Relaxed structures: amorphous Si50Al35Y15 oxynitride with 22% N

A learned potential made each cell by melting and quenching, and DFT then relaxed it at 0 K.

A cell of the glass, with its volume free (Al14N14O49Si20Y6), relaxed in r2SCAN+rVV10:
103
Lattice="10.9319 0 0 0 10.9319 0 0 0 10.9319" pbc="T T T"
N 9.212 8.815 0.023
O 7.569 4.613 0.119
O 3.201 7.717 0.055
O 7.571 7.131 0.455
O 9.651 2.856 0.652
Si 8.983 1.325 0.807
O 0.483 10.166 0.841
O 7.394 1.407 1.086
Si 3.466 1.632 1.107
O 5.639 5.474 1.319
O 4.987 2.116 1.467
N 2.324 2.79 1.588
Al 7.52 5.726 1.623
Al 8.495 8.299 1.716
O 3.327 0.179 1.934
O 9.681 0.618 2.032
Si 6.294 1.606 2.304
O 1.878 8.858 2.281
O 7.695 9.684 2.309
O 3.244 5.26 2.394
Si 0.396 9.581 2.368
Si 4.653 6.031 2.5
O 8.594 4.697 2.623
O 10.163 8.454 2.592
Si 2.776 3.753 2.846
O 7.616 7.077 2.806
O 4.151 7.545 2.759
N 5.866 0.277 3.323
N 6.875 2.816 3.354
Si 2.8 8.169 3.435
Al 4.06 10.928 3.582
Al 9.833 0.731 3.732
O 4.074 3.272 3.742
Si 8.363 3.538 3.729
Si 7.188 10.194 3.723
O 0.33 10.488 3.729
O 5.612 5.659 3.806
N 9.814 2.581 4.056
N 1.634 3.967 4.061
Al 5.658 3.892 4.16
O 1.686 7.207 4.177
O 3.423 9.363 4.353
Al 7.055 6.975 4.478
O 6.608 8.898 4.616
Si 0.169 3.417 4.719
N 8.572 10.703 4.692
Al 1.564 5.607 4.912
Y 10.259 8.388 4.869
O 3.463 0.877 4.994
O 10.646 5.027 5.099
N 7.925 4.266 5.302
N 8.726 6.964 5.344
Y 3.192 2.824 5.825
O 5.307 3.886 5.916
Si 9.111 5.432 5.863
O 0.795 2.619 6.037
O 6.042 7.01 6.054
Al 6.39 8.682 6.332
N 2.509 5.597 6.448
Al 8.762 10.65 6.507
Si 6.884 3.736 6.616
Y 3.19 10.254 6.556
O 1.662 8.362 6.784
O 9.941 9.359 6.796
O 1.16 10.912 7.025
O 6.891 2.219 7.13
Al 0.436 1.5 7.287
O 9.505 4.989 7.34
O 7.337 9.961 7.276
Y 4.865 5.813 7.379
O 5.102 9.243 7.393
O 9.576 1.011 7.46
Si 1.889 6.817 7.455
O 3.391 1.635 7.676
Al 0.499 9.4 7.677
O 6.728 4.82 7.782
O 0.502 6.724 8.271
O 3.152 7.07 8.475
Si 6.134 10.003 8.506
Al 9.908 5.979 8.684
O 0.19 2.23 8.883
Al 6.539 2.218 8.897
O 8.613 7.124 8.875
O 3.263 10.248 8.87
N 5.615 0.569 9.039
Si 9.545 1.643 9.017
Si 3.875 0.86 9.057
N 8.315 2.713 9.335
O 0.48 9.608 9.399
O 6.738 8.919 9.557
O 5.436 3.266 9.725
O 4.947 5.995 9.713
O 10.087 4.832 10.049
Si 3.383 6.474 10.016
Si 8.031 7.999 10.072
O 2.487 5.142 10.223
N 9.502 0.518 10.281
N 3.035 1.366 10.436
Si 8.877 3.827 10.473
Al 5.827 4.71 10.534
Si 10.293 9.961 10.537
Y 1.403 3.36 10.554
Y 2.577 9.764 10.91

A cell of the glass, with its volume free (Al13N13O47Si19Y6), relaxed in r2SCAN+rVV10:
98
Lattice="10.4334 0 0 0 10.4334 0 0 0 10.4334" pbc="T T T"
O 5.523 0.31 0.115
O 5.362 8.419 0.084
Si 3.626 2.803 0.43
O 5.303 2.958 0.428
O 0.584 3.06 0.432
Al 6.495 1.685 0.784
Al 5.354 4.868 0.846
O 3.538 4.452 0.882
Si 0.365 4.535 1.016
O 3.059 9.694 1.122
O 2.598 7.02 1.199
Y 9.391 8.419 1.333
Si 1.951 8.539 1.31
Al 4.796 9.574 1.281
O 9.27 4.468 1.548
Y 9.532 1.913 1.638
O 3.222 1.944 1.742
N 7.238 7.173 1.776
O 6.66 4.485 1.95
O 4.782 6.22 2.144
Al 3.047 5.649 2.194
O 1.359 4.785 2.282
Al 8.093 5.536 2.342
N 7.232 1.693 2.476
O 1.093 8.554 2.685
Si 5.854 7.343 2.793
N 5.376 9.04 2.918
O 9.325 10.189 2.88
N 0.866 1.465 3.061
O 9.398 6.732 3.116
Si 2.552 1.665 3.234
Al 6.728 3.265 3.227
O 3.392 0.332 3.774
O 8.056 4.33 3.894
O 2.74 5.774 3.947
Si 10.413 0.409 3.991
Y 7.333 0.179 4.148
Al 1.617 4.377 4.063
N 2.781 3.004 4.254
O 5.464 2.954 4.318
Si 4.3 9.468 4.274
O 5.796 6.849 4.411
Al 1.639 8.483 4.376
Si 9.226 7.328 4.588
N 3.341 8.163 4.708
O 8.21 8.549 4.841
O 0.105 4.463 4.883
Al 4.059 6.431 5.034
O 0.847 9.915 5.014
O 9.349 0.925 5.173
Si 4.161 3.278 5.218
Si 8.998 4.608 5.18
O 0.341 7.448 5.283
N 5.397 9.916 5.512
O 8.589 6.184 5.578
O 4.256 4.806 5.759
O 6.825 1.478 6.098
Y 6.739 7.683 6.381
Si 5.257 0.842 6.493
O 8.493 3.779 6.459
N 4.174 2.147 6.613
Al 10.062 0.238 6.721
O 4.547 7.064 6.937
Si 0.36 7.794 6.968
O 1.91 8.147 7.233
O 9.777 8.981 7.175
O 1.952 3.609 7.439
O 6.675 5.587 7.471
O 0.994 0.857 7.628
Si 7.299 1.546 7.663
Si 7.646 4.325 7.752
O 10.306 6.519 7.807
Si 3.438 7.965 7.822
N 8.79 0.909 7.995
Si 3.363 2.995 7.968
O 5.968 0.535 8.079
O 6.891 3 8.252
Al 4.961 5.71 8.3
N 3.925 9.424 8.446
O 4.345 4.153 8.481
O 6.569 8.437 8.494
Y 0.476 2.765 8.647
O 8.895 4.58 8.799
O 3.247 6.716 8.908
Si 9.645 5.989 9.213
Si 5.479 9.545 9.17
Y 2.005 10.422 9.342
N 2.938 2.153 9.446
Si 8.848 0.444 9.647
O 5.84 5.875 9.898
O 8.578 6.951 9.92
Al 1.862 6.828 9.995
O 10.348 0.71 10.226
N 0.554 5.592 10.151
O 8.004 1.709 10.318
Al 6.822 7.369 10.264
N 1 8.468 10.347
O 8.233 9.563 10.344

A cell of the glass, with its volume free (Al14N14O49Si20Y6), relaxed in r2SCAN+rVV10:
103
Lattice="10.7497 0 0 0 10.7497 0 0 0 10.7497" pbc="T T T"
O 7.984 0.754 0.032
O 2.146 9.529 0.294
O 1.159 7.181 0.437
O 4.334 0.472 0.613
Si 0.706 8.748 0.575
O 8.033 3.305 0.746
Y 6.092 5.04 0.955
N 4.34 6.541 0.985
Y 6.156 9.913 1.131
Si 7.888 1.779 1.268
Si 0.896 2.381 1.332
O 2.528 2.195 1.363
O 8.358 9.493 1.508
Y 10.22 5.878 1.558
O 6.523 1.361 2.043
O 0.453 3.661 2.244
O 8.09 5.74 2.206
O 0.302 8.922 2.161
Y 2.758 10.542 2.267
O 0.708 1.058 2.428
O 9 1.674 2.417
Si 4.692 7.39 2.372
O 4.29 8.993 2.386
Al 3.729 2.774 2.462
O 6.373 7.615 2.546
Si 9.475 9.19 2.63
N 5.323 3.664 2.714
O 2.952 4.121 3.349
O 0.63 5.898 3.299
Si 7.683 6.867 3.329
Si 10.142 1.167 3.403
Al 6.355 2.23 3.637
O 4.324 6.407 3.645
N 8.998 7.916 3.557
O 3.754 1.424 3.657
Al 1.231 4.301 3.743
Si 4.456 4.779 3.789
O 9.715 10.381 3.779
O 6.651 0.661 4.502
O 1.55 8.044 4.547
O 10.308 2.22 4.593
O 7.514 3.189 4.598
O 7.252 6.224 4.749
O 2.249 10.522 4.761
Al 0.873 6.494 4.924
Si 3.144 1.116 5.197
Al 9.606 8.59 5.248
N 5.097 4.388 5.252
Al 7.032 4.671 5.535
N 1.327 4.795 5.524
Al 8.969 2.775 5.576
Si 1.67 9.204 5.644
O 2.207 2.31 5.743
O 10.088 6.932 5.702
Si 7.444 0.115 5.764
O 8.065 9.327 5.773
O 4.266 0.701 6.212
O 8.86 4.39 6.302
N 0.127 9.521 6.281
O 8.463 1.269 6.384
Si 1.936 3.689 6.676
O 2.802 8.678 6.678
Si 4.682 4.872 6.782
Al 9.844 5.749 6.933
O 4.357 6.458 6.951
O 6.574 10.622 7.134
O 6.298 4.707 7.314
N 3.466 3.986 7.533
Si 3.81 7.806 7.625
O 5.113 8.801 7.584
Al 4.803 10.622 7.632
Y 7.235 8.422 7.775
Si 10.665 9.934 7.919
N 0.885 3.446 8.03
O 0.503 6.042 7.957
O 8.66 6.625 8.03
O 0.19 0.733 8.248
O 9.082 9.652 8.465
Y 7.759 0.936 8.654
O 0.998 9.033 8.744
N 3.329 10.556 8.84
O 8.093 3.056 8.901
O 5.455 1.104 8.977
Al 6.662 4.152 8.952
Si 0.826 4.879 9.03
Al 1.057 1.967 9.082
N 3.233 7.737 9.202
Si 3.535 3.887 9.287
Si 2.48 9.241 9.374
O 2.968 2.248 9.556
Si 8.853 6.166 9.601
Si 4.048 0.965 9.824
N 5.104 4.006 9.886
N 2.299 4.917 9.941
O 7.379 5.513 9.892
O 7.007 9.192 9.903
N 10.055 4.989 10.007
Al 9.32 3.313 10.221
Al 8.737 9.208 10.435
N 0.102 2.311 10.625
Al 2.888 6.554 10.598
O 9.085 7.409 10.608
O 10.373 9.708 10.681

A cell of the glass, with its volume free (Al14N14O49Si20Y6), relaxed in r2SCAN+rVV10:
103
Lattice="10.6553 0 0 0 10.6553 0 0 0 10.6553" pbc="T T T"
Y 6.123 0.403 0.443
Si 8.271 8.381 0.432
N 1.534 0.393 0.554
Si 0.781 1.927 0.686
O 1.813 3.327 0.728
O 8.99 7.108 1.024
Si 3.174 0.561 1.06
O 8.115 3.411 1.212
Si 6.395 3.582 1.273
Y 9.567 5.214 1.389
Si 4.096 8.345 1.523
N 4.322 10.017 1.521
N 8.321 0.727 1.581
O 3.59 5.104 1.634
O 7.327 9.092 1.594
O 5.746 2.181 1.713
Al 1.276 7.581 1.661
O 0.199 8.96 2.005
Si 8.816 2.185 2.148
N 10.526 2.372 2.089
Al 2.041 4.51 2.141
O 5.115 7.274 2.284
N 0.882 5.923 2.371
O 2.749 8.188 2.516
O 2.886 1.312 2.557
N 6.069 4.631 2.567
Si 4.768 5.703 2.553
Si 7.919 10.199 2.661
O 8.505 5.378 3.502
Si 10.586 9.322 3.541
O 6.775 0.126 3.609
Al 1.084 1.906 3.604
O 8.05 2.662 3.594
O 1.986 3.597 3.628
O 8.943 9.479 3.751
Y 4.122 2.586 3.939
Al 7.135 4.216 4
O 4.147 5.42 4.066
Al 0.889 6.383 4.137
N 0.818 10.652 4.121
Y 3.045 10.073 4.165
O 0.247 8.003 4.444
O 4.777 0.537 4.947
Si 9.068 5.529 5.036
O 2.378 1.766 5.098
N 10.313 2.08 5.085
O 10.653 5.164 5.064
Si 6.343 0.101 5.179
Al 8.56 2.403 5.296
O 5.819 3.553 5.266
O 2.158 6.748 5.265
Si 3.617 6.122 5.415
O 8.224 4.218 5.623
O 8.756 6.976 5.621
Si 0.225 0.582 5.707
O 4.617 7.346 5.69
N 6.773 9.186 5.712
Al 8.543 8.728 5.841
N 7.234 1.281 6.118
Y 1.301 3.451 6.099
O 2.363 9.487 6.209
O 9.951 9.931 6.151
O 3.305 4.856 6.426
Si 5.69 8.217 6.585
Si 5.791 3.204 6.871
Y 0.72 8.022 6.996
O 0.746 1.309 7.215
O 4.64 2.223 7.382
O 4.808 9.33 7.362
O 6.371 7.116 7.497
Si 3.233 9.522 7.592
O 0.197 6.018 7.669
O 8.818 8.431 7.702
O 10.18 3.5 7.816
O 5.47 4.593 7.817
Si 7.395 1.264 7.866
O 7.155 2.963 7.91
Al 3.711 4.707 8.143
N 8.972 0.927 8.316
Si 10.323 1.906 8.33
O 2.733 8.076 8.251
O 2.995 0.155 8.459
Al 7.76 7.212 8.489
O 2.633 3.233 8.615
Si 9.958 5.047 8.576
O 0.472 9.581 8.65
Al 9.41 9.822 8.63
Al 3.651 1.69 8.78
N 8.356 5.492 8.846
O 6.407 0.616 8.939
Al 6.891 4.451 8.955
N 2.893 5.666 9.394
Si 2.751 7.3 9.752
O 0.123 2.111 9.861
Al 1.815 4.305 9.872
O 7.246 8.095 9.9
O 0.091 4.802 10.015
O 6.095 4.088 10.433
O 9.394 9.421 10.411
O 3.998 1.419 10.531
Al 0.661 9.502 10.461
N 1.402 7.838 10.57
O 4.048 7.802 10.639

A cell of the glass, with its volume free (Al14N14O49Si20Y6), relaxed in r2SCAN+rVV10:
103
Lattice="10.6807 0 0 0 10.6807 0 0 0 10.6807" pbc="T T T"
Si 0.747 2.022 0.214
Si 6.598 1.632 0.276
O 1.55 4.59 0.423
O 0.876 9.689 0.457
O 6.003 3.063 0.638
O 8.172 1.763 0.705
O 0.881 7.163 0.896
Si 2.34 10.344 0.931
O 6.037 0.32 0.993
Al 4.669 4.044 0.968
Si 6.289 6.742 1.043
N 5.551 8.27 1.045
Y 9.401 10.632 0.97
N 1.967 1.325 1.229
Al 8.93 3.431 1.256
O 5.026 5.722 1.275
O 10.468 2.564 1.372
Al 0.651 5.573 1.494
O 9.735 5.09 1.962
Al 6.273 9.666 2.044
Y 3.428 7.303 2.152
O 2.709 9.391 2.207
N 3.536 3.622 2.312
O 7.241 6.395 2.358
O 8.022 9.417 2.449
Si 2.617 2.208 2.566
O 7.92 3.505 2.801
O 1.821 5.758 2.806
Al 8.826 6.057 3.086
O 10.379 10.084 3.143
O 3.372 0.978 3.3
O 5.975 1.716 3.478
Si 2.583 4.489 3.491
O 9.733 7.522 3.487
Si 9.192 9.068 3.577
O 5.506 9.989 3.596
N 1.642 3.073 3.742
O 5.168 7.278 3.691
Si 6.873 3.01 3.932
Al 6.388 6.082 3.981
Si 4.726 0.811 4.247
O 5.829 4.383 4.174
Y 1.799 9.944 4.404
O 2.876 7.88 4.501
O 8.033 6.021 4.723
Al 4.784 8.733 4.714
N 3.267 5.163 4.913
O 10.016 3.201 5.096
O 8.66 9.126 5.143
Si 0.879 2.599 5.15
O 3.955 10.281 5.266
O 4.5 2.134 5.354
Al 4.527 3.924 5.374
O 1.129 1.043 5.484
N 7.323 2.756 5.55
Si 2.632 6.658 5.603
O 1.054 6.152 5.947
Si 8.856 2.542 6.042
Y 9.484 7.076 6.123
O 5.684 8.107 6.09
O 0.712 8.732 6.089
O 9.386 1.015 6.197
Al 8.543 10.234 6.52
O 1.29 3.236 6.641
O 6.962 0.01 7.105
O 4.863 4.05 7.088
N 3.271 7.277 7.094
Y 5.781 2.056 7.247
Al 1.028 4.88 7.179
Si 4.872 7.806 7.438
O 9.137 2.867 7.705
Si 0.69 9.078 7.664
Y 0.396 1.361 7.826
O 10.096 5.2 7.815
N 9.752 9.669 7.903
O 1.885 10.245 7.97
O 3.947 1.164 8.065
N 8.176 7.459 8.093
O 7.523 4.828 8.332
Al 4.312 5.053 8.365
N 2.344 5.159 8.449
N 5.451 6.514 8.414
N 4.818 9.245 8.497
Si 9.014 4.248 8.632
Al 6.389 10.336 8.717
Si 3.457 10.472 8.664
Si 7.092 6.351 8.797
Al 2.457 6.99 8.772
N 0.916 7.911 8.875
Si 8.766 8.739 9.006
O 6.385 1.342 9.341
O 1.513 2.715 9.532
O 7.649 9.692 9.711
Si 2.295 4.144 9.793
O 10.546 1.008 9.969
O 3.948 4.075 9.967
O 9.212 4.016 10.19
O 3.32 7.317 10.273
Al 4.455 8.662 10.293
N 3.385 10.177 10.331
O 7.212 6.386 10.447
Si 0.487 8.232 10.484
O 9.545 8.469 10.462

A cell of the glass, with its volume free (Al14N13O47Si19Y5), relaxed in r2SCAN+rVV10:
98
Lattice="10.6233 0 0 0 10.6233 0 0 0 10.6233" pbc="T T T"
Y 0.773 6.866 0.026
Al 2.933 10.472 0.044
O 2.034 3.759 0.105
O 7.987 10.498 0.095
O 4.489 9.608 0.166
Si 0.436 3.545 0.285
O 9.87 8.547 0.393
Si 0.088 9.945 0.424
O 1.628 9.475 0.509
Si 6.817 6.454 0.832
O 4.811 3.656 0.887
O 3.384 1.231 1.075
Al 3.197 3.068 1.208
Y 3.806 7.71 1.366
O 10.367 0.348 1.597
N 5.43 6.241 1.695
O 8.113 6.826 1.791
O 0.26 3.198 1.851
O 1.85 7.044 2.05
O 6.008 0.487 2.06
Si 4.378 0.414 2.215
O 3.559 9.658 2.496
O 8.535 9.427 2.657
Si 9.619 0.015 3.022
N 2.79 3.42 3.03
Si 8.218 7.875 3.037
Y 4.992 4.634 3.101
Si 1.054 3.605 3.241
O 8.878 1.4 3.473
Si 6.149 1.03 3.673
N 4.418 1.18 3.726
O 8.685 4.377 3.687
Al 1.848 6.511 3.732
O 6.791 2.584 3.824
N 0.651 5.164 3.778
O 6.795 7.821 3.834
N 9.51 7.273 3.951
O 3.554 6.112 4.125
N 0.089 9.981 4.12
Si 8.43 2.811 4.214
O 0.382 2.591 4.309
Si 9.722 5.574 4.263
Y 2.475 10.072 4.467
Al 3.417 2.423 4.569
N 6.729 10.437 4.663
Si 10.425 8.475 4.827
Si 6.168 8.881 4.92
O 4.573 8.513 5.032
N 1.389 7.81 5.119
N 2.366 1.388 5.607
O 4.601 3.315 5.552
Al 4.194 6.862 5.575
N 8.772 2.847 5.908
O 9.49 5.553 5.913
Al 0.82 2.227 5.972
O 5.448 5.877 6.229
O 9.634 8.755 6.266
O 6.85 8.568 6.387
Y 7.939 10.498 6.558
O 6.429 1.617 6.683
Si 9.696 4.128 6.663
Si 1.888 8.122 6.746
O 2.473 9.639 6.694
O 0.612 3.761 6.816
Si 5.131 2.603 6.946
O 3.084 7.003 7.012
Al 2.651 0.732 7.341
O 0.629 1.214 7.541
Al 7.694 2.724 7.465
O 3.921 1.939 7.739
Si 5.897 5.331 7.683
Al 9.76 7.988 7.86
N 6.12 3.676 7.979
O 0.884 7.978 7.992
O 8.881 4.088 8.112
O 7.225 6.212 8.068
Al 6.756 7.93 8.062
N 8.521 1.29 8.416
N 5.022 8.355 8.416
O 8.282 8.875 8.479
Al 3.841 7.004 8.695
Si 10.196 1.271 8.813
O 6.098 0.145 8.941
O 4.784 5.553 8.869
O 3.273 10.549 8.945
O 9.612 6.749 9.072
Si 4.814 9.794 9.168
Al 8.743 5.297 9.411
O 10.558 10.487 9.534
Si 7.357 0.934 9.708
O 10.566 2.378 9.917
Al 5.94 3.795 10.125
O 2.818 7.117 10.069
O 6.861 2.329 10.284
Al 8.256 8.85 10.312
O 6.946 7.707 10.389
O 10.193 4.877 10.543
O 7.258 5.087 10.513
